Relaxed surfaces of Si (R-3m)

Miller indices refer to the conventional cell with roughly a = 3.8 Å, c = 28.4 Å. A slab's termination, or an adsorbate's site, needn't be the most stable one. Unless it was free, the lattice is the bulk crystal's, which may come from another functional.

A (0 2 -2 13) slab (Si96), relaxed in r2SCAN:
96
Lattice="7.6753 0 0 1.9188 23.8149 0 0 0 23.3842" pbc="T T F"
Si 4.419 7.921 6.854
Si 5.626 2.437 7.149
Si 1.819 2.555 7.224
Si 8.416 11.82 7.181
Si 3.876 22.373 7.156
Si 7.73 22.361 7.156
Si 7.495 3.746 7.468
Si 3.755 3.798 7.483
Si 6.643 7.94 7.504
Si 3.9 20.138 7.633
Si 7.704 20.134 7.647
Si 2.966 11.774 7.666
Si 5.818 15.097 7.775
Si 3.9 6.013 8.215
Si 7.641 5.956 8.23
Si 3.86 9.704 8.343
Si 7.707 9.875 8.315
Si 7.677 13.738 8.333
Si 3.919 13.792 8.333
Si 1.968 19.04 8.286
Si 5.8 19.005 8.331
Si 5.804 22.585 8.527
Si 1.942 14.942 8.557
Si 1.964 22.597 8.561
Si 5.795 16.892 9.405
Si 1.965 1.981 9.515
Si 5.829 2.013 9.501
Si 1.954 17.038 9.533
Si 1.927 5.949 9.558
Si 5.76 5.871 9.687
Si 1.915 9.61 9.713
Si 5.775 9.877 9.719
Si 3.9 0.694 9.901
Si 7.729 0.684 9.986
Si 1.974 20.748 9.99
Si 5.811 20.751 9.995
Si 3.836 12.98 10.616
Si 7.757 13.002 10.621
Si 3.907 16.931 10.838
Si 7.68 16.935 10.84
Si 1.894 3.946 10.851
Si 5.794 3.897 10.958
Si 5.788 7.843 10.996
Si 1.948 11.618 11.046
Si 1.907 7.735 11.084
Si 5.805 11.759 11.119
Si 3.889 20.647 11.339
Si 7.735 20.65 11.333
Si 3.863 14.899 11.993
Si 7.717 14.907 11.999
Si 3.897 0.051 12.177
Si 3.812 4.001 12.194
Si 0.045 0.064 12.308
Si 7.699 3.895 12.33
Si 3.874 7.871 12.349
Si 7.668 7.766 12.445
Si 3.847 18.619 12.502
Si 7.744 18.622 12.494
Si 3.908 22.575 12.699
Si 7.704 22.564 12.699
Si 1.953 14.817 13.348
Si 5.791 14.779 13.333
Si 1.957 11.04 13.362
Si 5.81 11.061 13.393
Si 3.819 2.037 13.462
Si 3.832 5.897 13.599
Si 7.712 1.98 13.74
Si 7.7 5.764 13.755
Si 3.887 9.747 13.807
Si 7.721 9.729 13.797
Si 5.799 18.506 13.81
Si 1.952 18.666 13.929
Si 1.951 12.954 14.771
Si 5.797 12.958 14.807
Si 5.792 20.606 14.776
Si 5.671 1.882 14.971
Si 2.039 2.054 15.02
Si 5.795 16.489 15.033
Si 1.957 16.559 15.018
Si 3.813 21.758 14.982
Si 7.718 21.829 14.979
Si 1.994 5.712 15.096
Si 5.722 5.783 15.05
Si 1.908 20.474 15.544
Si 3.851 15.414 15.694
Si 7.739 15.407 15.693
Si 4.765 23.767 15.659
Si 4.695 3.826 15.799
Si 1.834 7.928 15.826
Si 5.577 7.987 15.829
Si 7.578 9.179 16.101
Si 6.983 23.744 16.149
Si 3.701 9.292 16.151
Si 3.863 13.18 16.17
Si 7.723 13.177 16.184
Si 2.483 3.848 16.544

A (10-14) slab (Si60), relaxed in r2SCAN:
60
Lattice="7.6753 0 0 0 10.4676 0 0 0 27.4337" pbc="T T F"
Si 1.861 7.347 6.814
Si 6.949 0.14 7.04
Si 3.761 3.973 7.193
Si 4.731 0.055 7.514
Si 5.76 7.303 7.795
Si 3.755 8.43 7.751
Si 0.044 8.512 7.814
Si 0.035 4.097 7.985
Si 5.619 5.04 8.139
Si 2.001 5.316 8.081
Si 3.869 1.982 8.498
Si 7.65 1.845 8.555
Si 1.955 1.558 9.807
Si 5.736 1.67 9.926
Si 3.883 8.706 10.16
Si 7.665 8.731 10.195
Si 1.909 5.394 10.472
Si 5.78 5.385 10.537
Si 1.948 9.895 10.823
Si 5.762 9.947 10.845
Si 0.011 6.599 11.185
Si 3.844 6.574 11.162
Si 1.918 3.245 11.481
Si 5.751 3.281 11.597
Si 0.015 3 12.862
Si 3.817 3.003 12.865
Si 1.934 10.12 13.184
Si 5.759 10.135 13.198
Si 3.839 6.801 13.517
Si 7.666 6.81 13.535
Si 0.013 0.847 13.85
Si 3.842 0.857 13.869
Si 1.921 7.99 14.188
Si 5.747 8.006 14.203
Si 3.863 4.655 14.521
Si 7.665 4.658 14.525
Si 1.93 4.378 15.789
Si 5.762 4.414 15.906
Si 3.837 1.084 16.224
Si 7.669 1.06 16.2
Si 1.918 8.179 16.54
Si 5.733 8.232 16.563
Si 1.901 2.273 16.846
Si 5.772 2.265 16.915
Si 0.015 9.396 17.192
Si 3.797 9.419 17.225
Si 1.942 5.988 17.46
Si 5.724 6.101 17.579
Si 0.028 5.813 18.83
Si 3.81 5.673 18.888
Si 2.055 2.614 19.243
Si 5.675 2.341 19.307
Si 7.64 3.56 19.398
Si 1.915 0.352 19.592
Si 7.632 9.609 19.573
Si 3.92 9.692 19.634
Si 2.944 7.598 19.872
Si 3.912 3.682 20.192
Si 0.726 7.514 20.352
Si 5.814 0.308 20.572

A (21-31) slab (Si54), relaxed in r2SCAN:
54
Lattice="9.7387 0 0 -2.2684 9.8968 0 0 0 24.9106" pbc="T T F"
Si -1.326 6.447 7.25
Si 2.81 6.214 7.49
Si 0.659 5.379 7.738
Si 6.272 9.373 7.838
Si 5.075 0.878 7.969
Si 7.24 1.318 8.283
Si 2.309 8.425 8.314
Si 0.895 0.104 8.508
Si -0.056 8.103 8.459
Si 6.765 5.358 8.835
Si 4.323 4.906 8.893
Si 0.339 3.769 9.338
Si 4.021 2.49 9.368
Si 7.792 3.309 9.364
Si 1.73 1.944 9.623
Si 5.811 8.747 10.124
Si 3.482 8.174 10.378
Si 7.072 6.806 10.652
Si -0.374 7.334 10.655
Si 3.292 5.861 10.845
Si 0.943 5.392 10.968
Si 4.972 1.98 11.515
Si 7.291 2.429 11.491
Si 1.132 1.019 11.749
Si 8.565 0.467 11.784
Si 2.458 9.577 11.969
Si 0.18 9.017 12.167
Si 6.535 5.915 12.744
Si 4.256 5.355 12.941
Si 0.417 4.568 13.127
Si 7.85 4.016 13.161
Si 1.692 2.606 13.42
Si 4.01 3.055 13.395
Si 5.771 9.54 13.943
Si 3.422 9.071 14.066
Si 7.088 7.598 14.255
Si -0.358 8.126 14.259
Si 3.232 6.758 14.532
Si 0.903 6.185 14.786
Si 7.252 3.091 15.287
Si 1.19 1.726 15.547
Si 4.961 2.545 15.543
Si 8.644 1.266 15.572
Si 4.659 0.13 16.017
Si -0.051 9.574 16.075
Si 8.087 4.931 16.403
Si 6.77 6.829 16.451
Si 1.743 3.717 16.628
Si 4.405 6.507 16.597
Si 3.908 4.157 16.941
Si 0.442 5.559 17.073
Si 6.055 9.553 17.173
Si 3.904 8.717 17.421
Si -1.699 8.485 17.661

A (1 0 -1 10) slab (Si30), relaxed in r2SCAN:
30
Lattice="3.8376 0 0 0 14.583 0 0 0 23.6914" pbc="T T F"
Si 1.919 7.268 7.184
Si 1.919 13.043 7.471
Si 0 2.099 7.622
Si 0 14.365 7.795
Si 0 8.296 7.937
Si 1.919 3.318 8.224
Si 1.919 5.649 8.913
Si 0 10.119 9.334
Si 1.919 11.476 9.325
Si 0 0.78 9.973
Si 1.919 2.079 10.245
Si 0 6.126 10.268
Si 0 8.436 11.13
Si 1.919 12.371 11.488
Si 0 13.681 11.572
Si 1.919 3.427 12.119
Si 0 4.737 12.203
Si 1.919 8.672 12.561
Si 0 0.446 13.446
Si 1.919 10.982 13.423
Si 1.919 1.745 13.718
Si 0 5.632 14.366
Si 1.919 6.989 14.357
Si 0 11.459 14.778
Si 0 13.79 15.468
Si 1.919 8.812 15.754
Si 1.919 2.742 15.896
Si 1.919 0.426 16.069
Si 0 4.065 16.221
Si 0 9.84 16.508

A (1 2 -3 14) slab (Si60), relaxed in r2SCAN:
60
Lattice="10.1534 0 0 0 11.1489 0 0 0 24.3419" pbc="T T F"
Si 3.441 7.728 7.122
Si 5.199 0.019 7.478
Si 3.237 10.04 7.645
Si 9.197 10.798 7.625
Si 8.85 2.132 7.961
Si 0.489 3.678 8.102
Si 0.073 5.928 8.124
Si 5.424 7.461 8.189
Si 6.794 3.336 8.335
Si 4.894 2.023 8.705
Si 1.234 10.679 8.706
Si 2.106 6.838 8.859
Si 2.702 3.083 9.007
Si 5.932 9.561 9.048
Si 6.591 5.602 9.167
Si 8.126 10.091 9.664
Si 8.752 6.146 9.939
Si 1.479 1.426 10.133
Si 2.066 8.866 10.091
Si 2.903 5.093 10.231
Si 9.471 2.415 10.266
Si 4.319 9.266 10.811
Si 5.796 1.758 11.001
Si 5.081 5.48 11.01
Si 8.754 8.254 11.028
Si 7.973 0.809 11.079
Si 9.391 4.44 11.472
Si 4.334 0.169 12.016
Si 0.706 8.68 11.996
Si 1.471 4.883 12.116
Si 5.057 7.508 12.226
Si 2.193 1.072 12.326
Si 5.821 3.711 12.346
Si 7.289 7.951 12.87
Si 8.708 0.432 13.263
Si 7.926 4.136 13.314
Si 1.446 6.911 13.332
Si 0.731 10.633 13.341
Si 2.208 3.124 13.531
Si 3.624 7.297 14.111
Si 7.209 9.975 14.076
Si 5.048 10.964 14.209
Si 4.461 3.524 14.251
Si 7.929 6.244 14.402
Si 8.554 2.3 14.678
Si 10.089 6.789 15.175
Si 0.595 2.829 15.293
Si 3.825 9.307 15.335
Si 4.421 5.553 15.483
Si 5.294 1.712 15.636
Si 1.633 10.367 15.637
Si 9.887 9.055 16.006
Si 1.103 4.93 16.153
Si 6.454 6.463 16.217
Si 6.038 8.712 16.24
Si 7.831 10.258 16.381
Si 7.483 1.593 16.717
Si 3.29 2.35 16.697
Si 1.329 1.223 16.864
Si 3.087 4.663 17.22

A (02-21) slab (Si42), relaxed in r2SCAN:
42
Lattice="3.8376 0 0 -1.9188 18.999 0 0 0 25.1952" pbc="T T F"
Si 0 4.913 7.138
Si 0 7.106 7.618
Si 0 0.262 7.702
Si 1.919 3.984 8.111
Si 1.919 1.555 8.164
Si 1.919 8.274 8.204
Si 1.919 10.658 8.38
Si 1.919 14.799 8.707
Si 1.919 17.175 9.036
Si 0 11.445 9.461
Si 0 13.854 9.696
Si 1.919 4.817 10.349
Si 0 17.651 10.301
Si 1.919 7.215 10.361
Si 1.919 0.961 10.455
Si 0 1.716 11.545
Si 0 4.062 11.485
Si 0 8.02 11.476
Si 0 10.401 11.617
Si 0 14.348 12.077
Si 0 16.677 12.416
Si 1.919 11.143 12.779
Si 1.919 13.472 13.118
Si 1.919 17.419 13.578
Si 0 0.801 13.719
Si 0 4.76 13.711
Si 0 7.105 13.65
Si 1.919 7.86 14.74
Si 1.919 1.606 14.834
Si 1.919 4.004 14.846
Si 1.919 10.169 14.894
Si 1.919 13.967 15.499
Si 1.919 16.375 15.734
Si 0 10.645 16.159
Si 0 13.021 16.488
Si 0 17.163 16.816
Si 1.919 0.547 16.992
Si 1.919 7.266 17.031
Si 1.919 4.837 17.084
Si 0 8.56 17.493
Si 0 1.716 17.577
Si 0 3.908 18.057

A (10-11) slab (Si30), relaxed in r2SCAN:
30
Lattice="3.8376 0 0 -1.9188 9.5478 0 0 0 28.6676" pbc="T T F"
Si 0 5.06 7.154
Si 0 7.272 7.383
Si 0 1.229 7.625
Si 1.919 8.464 7.843
Si 1.919 4.447 8.328
Si 1.919 2.111 8.579
Si 1.919 7.828 10.169
Si 1.919 5.479 10.442
Si 1.919 1.546 10.896
Si 0 8.762 11.166
Si 0 4.832 11.634
Si 0 2.477 11.895
Si 0 8.226 13.467
Si 0 5.872 13.739
Si 0 1.938 14.196
Si 1.919 9.152 14.471
Si 1.919 5.218 14.929
Si 1.919 2.864 15.201
Si 1.919 8.613 16.773
Si 1.919 6.258 17.033
Si 1.919 2.328 17.502
Si 0 9.544 17.771
Si 0 5.611 18.226
Si 0 3.262 18.498
Si 0 8.98 20.089
Si 0 6.643 20.34
Si 0 2.626 20.824
Si 0 0.313 21.042
Si 1.919 3.819 21.285
Si 1.919 6.03 21.513

A (02-27) slab (Si84), relaxed in r2SCAN with the first 36 atoms held:
84
Lattice="7.6753 0 0 1.9188 20.4908 0 0 0 24.0212" pbc="T T F"
Si 1.919 18.122 9.936
Si 5.756 18.122 9.936
Si 1.919 0.985 10.111
Si 5.756 0.985 10.111
Si 1.919 6.932 10.149
Si 5.756 6.932 10.149
Si 1.919 14.37 10.796
Si 5.756 14.37 10.796
Si 1.919 20.318 10.834
Si 5.756 20.318 10.834
Si 1.919 3.181 11.009
Si 5.756 3.181 11.009
Si 3.838 7.248 11.474
Si 7.675 7.248 11.474
Si 1.919 10.601 11.649
Si 5.756 10.601 11.649
Si 1.919 16.549 11.687
Si 5.756 16.549 11.687
Si 3.838 3.496 12.334
Si 7.675 3.496 12.334
Si 3.838 9.444 12.372
Si 7.675 9.444 12.372
Si 1.919 12.797 12.547
Si 5.756 12.797 12.547
Si 3.838 16.864 13.013
Si 7.675 16.864 13.013
Si 3.838 5.675 13.225
Si 7.675 5.675 13.225
Si 1.919 20.218 13.187
Si 5.756 20.218 13.187
Si 3.838 13.113 13.872
Si 7.675 13.113 13.872
Si 3.838 19.06 13.911
Si 7.675 19.06 13.911
Si 3.838 1.923 14.085
Si 7.675 1.923 14.085
Si 7.656 2.701 6.781
Si 3.824 7.241 7.026
Si 3.056 19.668 7.118
Si 3.788 2.47 7.336
Si 8.494 19.703 7.453
Si 1.726 1.394 7.729
Si 5.873 1.441 7.716
Si 7.658 7.226 7.664
Si 8.313 15.6 7.686
Si 3.831 4.771 7.926
Si 7.672 4.783 7.998
Si 1.999 8.282 8.233
Si 5.643 8.288 8.238
Si 3.81 11.784 8.349
Si 2.881 15.755 8.307
Si 7.722 17.753 8.593
Si 3.801 17.912 8.554
Si 7.666 11.709 8.983
Si 1.993 10.542 9.179
Si 5.653 10.559 9.188
Si 1.933 4.777 9.311
Si 5.735 4.776 9.307
Si 3.828 13.918 9.455
Si 7.701 14.035 9.45
Si 5.739 6.051 14.55
Si 1.928 6.156 14.563
Si 3.85 15.268 14.711
Si 7.659 15.268 14.712
Si 3.745 9.509 14.841
Si 7.776 9.489 14.836
Si 5.754 8.36 15.052
Si 5.753 2.23 15.432
Si 1.905 2.126 15.458
Si 2.786 4.299 15.745
Si 1.934 8.272 15.712
Si 3.943 11.761 15.784
Si 7.596 11.751 15.775
Si 1.919 15.262 16.027
Si 5.037 4.396 16.147
Si 5.755 15.272 16.091
Si 1.93 12.824 16.349
Si 3.664 18.632 16.294
Si 7.816 18.601 16.305
Si 6.596 0.336 16.616
Si 5.731 17.568 16.679
Si 1.167 0.361 16.888
Si 5.774 12.799 16.979
Si 1.914 17.338 17.255

A (10-17) slab (Si30), relaxed in r2SCAN:
30
Lattice="3.8376 0 0 -1.9188 12.2503 0 0 0 25.5012" pbc="T T F"
Si 1.919 5.278 6.955
Si 1.919 2.813 7.303
Si 0 1.494 7.375
Si 0 10.19 7.917
Si 0 5.981 8.189
Si 1.919 11.499 8.258
Si 0 8.196 9.288
Si 1.919 3.034 9.674
Si 0 4.361 9.929
Si 1.919 12.097 10.571
Si 1.919 8.266 10.706
Si 1.919 1.113 10.994
Si 1.919 10.254 12.048
Si 0 5.175 12.085
Si 1.919 6.501 12.305
Si 1.919 1.915 13.196
Si 0 3.241 13.417
Si 0 10.412 13.453
Si 1.919 7.303 14.507
Si 1.919 0.15 14.795
Si 0 8.569 14.93
Si 0 4.054 15.572
Si 1.919 5.382 15.827
Si 0 0.219 16.213
Si 0 9.167 17.243
Si 0 2.434 17.312
Si 1.919 10.476 17.584
Si 0 6.921 18.126
Si 1.919 5.603 18.198
Si 1.919 3.137 18.546

A (0001) slab (Si12), relaxed in r2SCAN with the first 4 atoms held:
12
Lattice="3.8376 0 0 -1.9188 3.3235 0 0 0 30.314" pbc="T T F"
Si 1.919 1.108 13.173
Si 0 2.216 13.971
Si 0 2.216 16.343
Si 1.919 1.108 17.137
Si 0 0 7.012
Si 0 2.216 7.636
Si 0 2.216 10.015
Si 1.919 1.108 10.794
Si 1.919 1.108 19.498
Si 0 0 20.276
Si 0 0 22.693
Si 1.919 1.108 23.345

A (11-29) slab (Si84), relaxed in r2SCAN with the first 30 atoms held:
84
Lattice="11.1489 0 0 1.321 13.2282 0 0 0 25.2093" pbc="T T F"
Si 3.712 2.969 10.557
Si 7.506 3.704 10.56
Si 11.284 4.44 10.552
Si 4.372 9.583 10.557
Si 8.166 10.318 10.56
Si 11.944 11.054 10.552
Si 5.73 2.768 11.788
Si 9.508 3.504 11.781
Si 2.153 4.238 11.783
Si 6.391 9.382 11.788
Si 10.168 10.118 11.781
Si 2.813 10.852 11.783
Si 6.185 0.496 12.2
Si 9.963 1.232 12.193
Si 3.051 6.375 12.197
Si 6.845 7.11 12.2
Si 10.623 7.846 12.193
Si 3.712 12.989 12.197
Si 8.187 0.296 13.421
Si 0.832 1.03 13.424
Si 5.07 6.174 13.428
Si 8.847 6.91 13.421
Si 1.493 7.644 13.424
Si 5.73 12.788 13.428
Si 1.731 3.167 13.838
Si 5.524 3.902 13.84
Si 9.302 4.638 13.833
Si 2.391 9.781 13.838
Si 6.185 10.516 13.84
Si 9.963 11.252 13.833
Si 1.509 12.919 7.032
Si 5.222 0.7 7.067
Si 1.913 5.232 7.45
Si 5.912 8.57 7.451
Si 5.27 2.867 7.727
Si 2.473 11.02 7.827
Si 10.503 12.548 8.038
Si 9.328 4.407 8.079
Si 9.938 10.239 8.098
Si 7.272 0.565 8.228
Si 7.541 2.902 8.345
Si 0.365 3.599 8.367
Si 8.08 8.881 8.442
Si 4.706 10.503 8.427
Si 3.919 4.554 8.513
Si 12.08 9.463 8.515
Si 0.76 1.201 8.793
Si 5.198 6.584 8.887
Si 1.545 7.213 8.905
Si 5.572 12.697 8.858
Si 8.913 6.66 8.959
Si 10.244 0.104 10.066
Si 2.754 0.843 10.063
Si 7.617 12.61 10.091
Si 7.057 5.968 10.197
Si 10.865 6.683 10.225
Si 3.493 7.47 10.207
Si 8.168 10.387 15.045
Si 11.935 10.946 15.028
Si 3.745 3.045 15.147
Si 4.272 10.28 15.119
Si 7.52 3.799 15.214
Si 11.21 4.221 15.16
Si 8.611 8.126 15.392
Si 1.732 13.06 15.432
Si 7.844 1.353 15.525
Si 0.973 6.468 15.512
Si 4.303 0.685 15.563
Si 4.922 6.935 15.599
Si 3.875 12.419 16.207
Si 10.73 8.17 16.28
Si 9.816 0.645 16.784
Si 9.667 3.033 16.81
Si 4.102 4.876 16.844
Si 2.893 6.946 16.816
Si 6.807 7.643 16.829
Si 6.394 5.295 16.857
Si 6.139 0.64 17.05
Si 8.12 11.572 17.097
Si 11.751 9.998 17.21
Si 4.246 10.436 17.478
Si 6.501 9.909 17.697
Si 10.36 11.843 17.983
Si 2.542 8.948 18.197

A (1 0 -1 13) slab (Si36), relaxed in r2SCAN:
36
Lattice="3.8376 0 0 -1.9188 17.2437 0 0 0 24.5488" pbc="T T F"
Si 1.919 13.583 6.931
Si 0 8.59 7.359
Si 0 14.672 7.589
Si 1.919 9.637 8.287
Si 0 6.382 8.384
Si 0 0.695 8.669
Si 1.919 12.019 8.717
Si 1.919 5.146 8.828
Si 0 16.645 8.763
Si 0 12.694 9.977
Si 1.919 8.684 10.441
Si 0 2.056 10.539
Si 1.919 3.435 10.505
Si 0 7.352 10.557
Si 0 15.052 10.634
Si 1.919 15.546 11.967
Si 1.919 10.249 12.14
Si 0 11.554 12.054
Si 0 5.986 12.408
Si 1.919 4.682 12.495
Si 0 0.69 12.582
Si 1.919 1.183 13.914
Si 1.919 8.883 13.992
Si 0 12.801 14.044
Si 1.919 14.18 14.01
Si 0 7.551 14.108
Si 1.919 3.541 14.572
Si 0 11.089 15.721
Si 0 4.217 15.832
Si 0 16.835 15.785
Si 1.919 15.54 15.88
Si 1.919 9.854 16.164
Si 0 6.599 16.262
Si 1.919 1.564 16.96
Si 1.919 7.645 17.19
Si 0 2.652 17.618

A (0001) slab (Si12), relaxed in r2SCAN:
12
Lattice="3.8376 0 0 -1.9188 3.3235 0 0 0 30.3331" pbc="T T F"
Si 0 0 6.963
Si 0 2.216 7.618
Si 0 2.216 10.032
Si 0 0 10.814
Si 0 0 13.193
Si 0 2.216 13.986
Si 0 2.216 16.347
Si 1.919 1.108 17.14
Si 1.919 1.108 19.519
Si 0 2.216 20.301
Si 0 2.216 22.715
Si 1.919 1.108 23.37

A (0 1 -1 23) slab (Si108), relaxed in r2SCAN with the first 48 atoms held:
108
Lattice="7.6753 0 0 1.9188 27.1877 0 0 0 24.1534" pbc="T T F"
Si 3.838 25.974 10.338
Si 7.675 25.974 10.338
Si 3.838 18.917 10.433
Si 7.675 18.917 10.433
Si 3.838 16.564 10.462
Si 7.675 16.564 10.462
Si 3.838 7.16 10.604
Si 7.675 7.16 10.604
Si 3.838 9.513 10.575
Si 7.675 9.513 10.575
Si 3.838 0.103 10.699
Si 7.675 0.103 10.699
Si 1.919 22.859 11.497
Si 5.756 22.859 11.497
Si 1.919 13.449 11.621
Si 5.756 13.449 11.621
Si 1.919 15.802 11.592
Si 5.756 15.802 11.592
Si 1.919 6.398 11.734
Si 5.756 6.398 11.734
Si 1.919 4.045 11.763
Si 5.756 4.045 11.763
Si 3.838 24.176 11.858
Si 7.675 24.176 11.858
Si 3.838 19.745 12.656
Si 7.675 19.745 12.656
Si 3.838 10.334 12.78
Si 7.675 10.334 12.78
Si 3.838 12.687 12.751
Si 7.675 12.687 12.751
Si 3.838 0.93 12.922
Si 7.675 0.93 12.922
Si 3.838 3.284 12.893
Si 7.675 3.284 12.893
Si 1.919 21.061 13.017
Si 5.756 21.061 13.017
Si 1.919 16.63 13.816
Si 5.756 16.63 13.816
Si 1.919 7.219 13.94
Si 5.756 7.219 13.94
Si 1.919 9.573 13.91
Si 5.756 9.573 13.91
Si 1.919 0.169 14.052
Si 5.756 0.169 14.052
Si 3.838 25.003 14.082
Si 7.675 25.003 14.082
Si 3.838 17.946 14.177
Si 7.675 17.946 14.177
Si 1.953 25.825 6.751
Si 5.81 16.377 6.907
Si 4.632 1.09 7.068
Si 8.923 18.826 7.159
Si 4.546 8.844 7.379
Si 1.516 8.864 7.353
Si 6.853 8.78 7.485
Si 6.028 26.117 7.548
Si 6.87 0.612 7.557
Si 2.136 5.18 7.708
Si 1.768 16.687 7.696
Si 6.656 18.353 7.664
Si 7.796 22.59 7.811
Si 7.647 13.181 8.012
Si 3.879 25.285 8.047
Si 7.903 24.897 8.088
Si 3.894 15.817 8.21
Si 3.998 6.619 8.304
Si 8.022 6.647 8.29
Si 7.552 15.499 8.255
Si 6 5.473 8.49
Si 3.801 13.525 8.738
Si 3.938 23.02 8.664
Si 3.945 1.977 9.159
Si 7.776 2.016 9.189
Si 1.898 22.025 9.248
Si 5.984 22.059 9.221
Si 5.822 12.533 9.336
Si 1.919 19.667 9.28
Si 5.742 19.721 9.304
Si 2.046 3.403 9.395
Si 5.73 10.139 9.351
Si 1.902 10.152 9.386
Si 1.776 12.547 9.364
Si 5.868 3.337 9.538
Si 1.916 23.967 14.787
Si 7.678 6.352 14.935
Si 5.849 14.588 14.934
Si 3.698 13.749 14.961
Si 7.829 13.348 15.11
Si 7.594 4.019 15.156
Si 3.945 4.296 15.222
Si 3.842 6.694 15.155
Si 1.971 21.703 15.337
Si 5.612 22.136 15.252
Si 5.747 24.462 15.382
Si 1.836 15.016 15.605
Si 4.859 1.476 15.749
Si 2.017 3.148 15.733
Si 4.748 19.301 15.847
Si 7.484 20.911 15.842
Si 3.839 11.668 15.894
Si 5.685 10.311 16.144
Si 2.59 1.007 16.172
Si 2.024 10.279 16.158
Si 6.98 18.746 16.317
Si 5.728 3.441 16.513
Si 3.863 8.753 16.464
Si 3.9 21.265 16.675
Si 7.701 11.531 16.82

A (1 1 -2 12) slab (Si42), relaxed in r2SCAN:
42
Lattice="6.647 0 0 2.2157 12.2002 0 0 0 23.659" pbc="T T F"
Si 7.311 3.862 6.97
Si 5.756 7.75 7.082
Si 2.424 10.017 7.301
Si 3.531 7.929 7.597
Si 5.501 2.787 8.019
Si 3.006 2.935 8.208
Si 6.662 5.835 8.25
Si 4.189 11.056 8.269
Si 5.691 9.392 8.818
Si 2.2 6.501 8.891
Si 2.152 0.968 9.296
Si 7.87 10.062 9.355
Si 6.552 1.584 9.774
Si 3.342 4.663 9.832
Si 5.57 5.315 10.277
Si 2.246 8.274 10.458
Si 7.748 11.936 10.812
Si 4.475 8.919 10.856
Si 6.636 3.466 11.243
Si 3.298 0.37 11.302
Si 2.204 4.045 11.809
Si 5.551 7.076 11.85
Si 7.766 7.656 12.416
Si 4.457 10.752 12.357
Si 3.279 2.203 12.803
Si 2.222 11.386 12.847
Si 5.509 2.848 13.201
Si 2.185 5.807 13.382
Si 4.413 6.459 13.827
Si 7.85 9.538 13.885
Si 6.531 1.06 14.304
Si 5.603 10.153 14.363
Si 2.064 1.729 14.841
Si 5.554 4.621 14.768
Si 3.566 0.065 15.39
Si 1.093 5.287 15.409
Si 4.749 8.187 15.451
Si 2.254 8.335 15.64
Si 4.224 3.192 16.062
Si 5.33 1.105 16.358
Si 1.999 3.371 16.577
Si 7.091 7.26 16.689
